Relaxed structures from a DFT study of HCOOH adsorbed on W(110)

They can include metastable forms and reference structures, such as a clean host or a free molecule. Learned potentials proposed many of the starting structures, and made any amorphous part.

A slab (CH2O2W64), relaxed in rev-vdW-DF2 with the first 32 atoms held:
69
Lattice="10.9878 0 0 -3.6626 10.3594 0 0 0 22.5" pbc="T T F"
W 0 0 6
W 2.747 0 6
W 5.494 0 6
W 8.241 0 6
W -0.916 2.59 6
W 1.831 2.59 6
W 4.578 2.59 6
W 7.325 2.59 6
W -1.831 5.18 6
W 0.916 5.18 6
W 3.663 5.18 6
W 6.41 5.18 6
W -2.747 7.769 6
W 0 7.769 6
W 2.747 7.769 6
W 5.494 7.769 6
W 0.916 1.295 8.243
W 3.663 1.295 8.243
W 6.41 1.295 8.243
W 9.156 1.295 8.243
W 0 3.885 8.243
W 2.747 3.885 8.243
W 5.494 3.885 8.243
W 8.241 3.885 8.243
W -0.916 6.475 8.243
W 1.831 6.475 8.243
W 4.578 6.475 8.243
W 7.325 6.475 8.243
W -1.831 9.064 8.243
W 0.916 9.064 8.243
W 3.663 9.064 8.243
W 6.41 9.064 8.243
W 4.599 2.622 10.441
W 5.485 0.004 10.5
W 8.242 0.002 10.479
W -0.899 2.581 10.491
W 1.842 2.582 10.504
W 7.334 2.589 10.485
W -1.827 5.17 10.488
W 0.915 5.177 10.488
W 3.658 5.186 10.486
W 6.412 5.183 10.49
W 8.233 7.744 10.464
W -0.006 7.772 10.507
W 2.727 7.782 10.494
W 5.487 7.768 10.486
W -3.649 10.353 10.501
W -0.909 10.353 10.516
W 6.428 1.31 12.643
W 5.498 3.893 12.635
W 7.325 6.463 12.65
W 6.371 9.037 12.635
W 0.893 1.273 12.725
W 9.183 1.271 12.653
W 3.734 1.359 12.677
W 0.019 3.861 12.66
W 2.752 3.894 12.653
W 8.252 3.878 12.657
W -0.933 6.459 12.656
W 1.809 6.48 12.661
W 4.571 6.47 12.657
W -1.874 8.993 12.675
W 3.644 9.082 12.653
W 0.949 9.033 12.773
O 1.835 0.048 14.268
C 3.174 0.457 14.603
O 0.317 9.607 14.837
H -0.184 8.942 15.36
H 3.135 1.02 15.549

A slab (CH2O2W64), relaxed in rev-vdW-DF2 with the first 32 atoms held:
69
Lattice="10.9878 0 0 -3.6626 10.3594 0 0 0 22.5" pbc="T T F"
W 0 0 6
W 2.747 0 6
W 5.494 0 6
W 8.241 0 6
W -0.916 2.59 6
W 1.831 2.59 6
W 4.578 2.59 6
W 7.325 2.59 6
W -1.831 5.18 6
W 0.916 5.18 6
W 3.663 5.18 6
W 6.41 5.18 6
W -2.747 7.769 6
W 0 7.769 6
W 2.747 7.769 6
W 5.494 7.769 6
W 0.916 1.295 8.243
W 3.663 1.295 8.243
W 6.41 1.295 8.243
W 9.156 1.295 8.243
W 0 3.885 8.243
W 2.747 3.885 8.243
W 5.494 3.885 8.243
W 8.241 3.885 8.243
W -0.916 6.475 8.243
W 1.831 6.475 8.243
W 4.578 6.475 8.243
W 7.325 6.475 8.243
W -1.831 9.064 8.243
W 0.916 9.064 8.243
W 3.663 9.064 8.243
W 6.41 9.064 8.243
W 3.639 5.149 10.441
W 0.022 0.016 10.464
W 2.757 -0.001 10.488
W -0.916 2.597 10.486
W 1.829 2.586 10.49
W 4.582 2.582 10.485
W 7.324 2.588 10.479
W 0.909 5.181 10.487
W 6.403 5.187 10.5
W 9.138 5.195 10.495
W 0.002 7.771 10.488
W 2.758 7.762 10.504
W 5.502 7.766 10.516
W 8.236 7.774 10.507
W 1.845 10.347 10.491
W 4.588 10.349 10.501
W 0.927 1.299 12.65
W 9.169 1.34 12.635
W 2.741 3.878 12.635
W 5.486 3.863 12.643
W 3.673 1.286 12.657
W 6.441 1.278 12.653
W 0.002 3.893 12.657
W 8.218 3.896 12.653
W 4.542 6.386 12.677
W -0.928 6.494 12.661
W 1.824 6.467 12.653
W -1.823 9.086 12.656
W 0.944 9.054 12.66
W 3.675 9.094 12.726
W 6.462 9.129 12.675
W 7.367 6.453 12.774
O 5.143 8.613 14.267
C 5.203 7.214 14.604
O 6.611 6.858 14.837
H 7.068 7.545 15.371
H 4.66 7.064 15.55

A slab (CH2O2W64), relaxed in rev-vdW-DF2 with the first 32 atoms held:
69
Lattice="10.9878 0 0 -3.6626 10.3594 0 0 0 22.5" pbc="T T F"
W 0 0 6
W 2.747 0 6
W 5.494 0 6
W 8.241 0 6
W -0.916 2.59 6
W 1.831 2.59 6
W 4.578 2.59 6
W 7.325 2.59 6
W -1.831 5.18 6
W 0.916 5.18 6
W 3.663 5.18 6
W 6.41 5.18 6
W -2.747 7.769 6
W 0 7.769 6
W 2.747 7.769 6
W 5.494 7.769 6
W 0.916 1.295 8.243
W 3.663 1.295 8.243
W 6.41 1.295 8.243
W 9.156 1.295 8.243
W 0 3.885 8.243
W 2.747 3.885 8.243
W 5.494 3.885 8.243
W 8.241 3.885 8.243
W -0.916 6.475 8.243
W 1.831 6.475 8.243
W 4.578 6.475 8.243
W 7.325 6.475 8.243
W -1.831 9.064 8.243
W 0.916 9.064 8.243
W 3.663 9.064 8.243
W 6.41 9.064 8.243
W 5.487 0.007 10.496
W 8.223 0.013 10.494
W 10.977 0 10.489
W -0.916 2.591 10.489
W 1.844 2.586 10.508
W 4.581 2.59 10.508
W 7.32 2.598 10.499
W -1.82 5.177 10.489
W 0.933 5.163 10.494
W 3.673 5.171 10.502
W 6.432 5.198 10.459
W -2.745 7.772 10.491
W 0.002 7.758 10.484
W 2.746 7.769 10.479
W 5.491 7.779 10.487
W -0.93 10.344 10.469
W 0.878 1.274 12.644
W 4.59 6.532 12.632
W 7.333 6.48 12.648
W -1.856 9.038 12.645
W 0.914 9.013 12.637
W 3.599 1.167 12.691
W 6.353 1.319 12.732
W 9.119 1.306 12.659
W 0.035 3.867 12.662
W 2.769 3.897 12.722
W 8.253 3.892 12.653
W 5.554 3.968 12.675
W -0.906 6.46 12.657
W 1.867 6.457 12.655
W 3.63 9.097 12.659
W 6.401 9.071 12.663
O 4.389 3.508 14.334
C 4.945 2.202 14.49
O 3.826 1.32 14.871
H 3.139 1.86 15.326
H 5.658 2.205 15.331

A slab (CH2O2W64), relaxed in rev-vdW-DF2 with the first 32 atoms held:
69
Lattice="10.9878 0 0 -3.6626 10.3594 0 0 0 22.5" pbc="T T F"
W 0 0 6
W 2.747 0 6
W 5.494 0 6
W 8.241 0 6
W -0.916 2.59 6
W 1.831 2.59 6
W 4.578 2.59 6
W 7.325 2.59 6
W -1.831 5.18 6
W 0.916 5.18 6
W 3.663 5.18 6
W 6.41 5.18 6
W -2.747 7.769 6
W 0 7.769 6
W 2.747 7.769 6
W 5.494 7.769 6
W 0.916 1.295 8.243
W 3.663 1.295 8.243
W 6.41 1.295 8.243
W 9.156 1.295 8.243
W 0 3.885 8.243
W 2.747 3.885 8.243
W 5.494 3.885 8.243
W 8.241 3.885 8.243
W -0.916 6.475 8.243
W 1.831 6.475 8.243
W 4.578 6.475 8.243
W 7.325 6.475 8.243
W -1.831 9.064 8.243
W 0.916 9.064 8.243
W 3.663 9.064 8.243
W 6.41 9.064 8.243
W 2.747 0.003 10.49
W 5.494 0.001 10.486
W 10.975 0.001 10.509
W -0.91 2.592 10.482
W 1.84 2.587 10.484
W 4.582 2.588 10.49
W 7.334 2.583 10.485
W -1.831 5.182 10.481
W 0.916 5.18 10.491
W 3.66 5.175 10.494
W 6.41 5.177 10.485
W 0 7.769 10.485
W 2.747 7.77 10.49
W 5.492 7.758 10.474
W 8.225 7.777 10.493
W 4.597 10.346 10.503
W 6.4 1.286 12.642
W 0.005 3.915 12.64
W 8.246 3.899 12.636
W 4.58 6.468 12.647
W 7.32 6.474 12.643
W -1.777 9.04 12.633
W 3.652 9.053 12.635
W 0.933 1.293 12.678
W 3.662 1.289 12.661
W 9.156 1.341 12.702
W 2.751 3.877 12.658
W 5.498 3.877 12.656
W -0.914 6.47 12.659
W 1.836 6.473 12.663
W 0.921 9.06 12.661
W 6.421 9.033 12.815
C 10.488 0.451 14.455
O 6.634 9.495 14.765
H 0.455 0.872 14.896
O 9.382 1.262 14.954
H 8.74 0.632 15.353

A slab (CH2O2W64), relaxed in rev-vdW-DF2 with the first 32 atoms held:
69
Lattice="10.9878 0 0 -3.6626 10.3594 0 0 0 22.5" pbc="T T F"
W 0 0 6
W 2.747 0 6
W 5.494 0 6
W 8.241 0 6
W -0.916 2.59 6
W 1.831 2.59 6
W 4.578 2.59 6
W 7.325 2.59 6
W -1.831 5.18 6
W 0.916 5.18 6
W 3.663 5.18 6
W 6.41 5.18 6
W -2.747 7.769 6
W 0 7.769 6
W 2.747 7.769 6
W 5.494 7.769 6
W 0.916 1.295 8.243
W 3.663 1.295 8.243
W 6.41 1.295 8.243
W 9.156 1.295 8.243
W 0 3.885 8.243
W 2.747 3.885 8.243
W 5.494 3.885 8.243
W 8.241 3.885 8.243
W -0.916 6.475 8.243
W 1.831 6.475 8.243
W 4.578 6.475 8.243
W 7.325 6.475 8.243
W -1.831 9.064 8.243
W 0.916 9.064 8.243
W 3.663 9.064 8.243
W 6.41 9.064 8.243
W 2.747 0.004 10.489
W 5.496 0.002 10.493
W 1.829 2.592 10.482
W 4.577 2.588 10.49
W 7.325 2.581 10.482
W 10.064 2.594 10.492
W 0.9 5.197 10.497
W 3.664 5.181 10.481
W 6.415 5.171 10.49
W 9.152 5.182 10.503
W -2.726 7.762 10.496
W 0.007 7.778 10.474
W 2.752 7.767 10.489
W 5.501 7.764 10.482
W -3.662 10.357 10.481
W 4.581 10.355 10.489
W 0.037 3.857 12.627
W 5.474 3.877 12.64
W 1.841 6.482 12.645
W 4.6 6.465 12.649
W -1.824 9.086 12.636
W 0.924 9.062 12.648
W 6.423 9.053 12.649
W 0.913 1.294 12.655
W 3.662 1.291 12.658
W 6.406 1.282 12.652
W 9.156 1.282 12.65
W 8.244 3.833 12.726
W 2.752 3.891 12.654
W 7.333 6.47 12.672
W 3.673 9.058 12.656
W -0.895 6.492 12.838
C 8.489 5.829 14.566
O -1.183 6.173 14.788
O 8.298 4.388 14.874
H 7.802 6.389 15.237
H 9.077 4.088 15.391
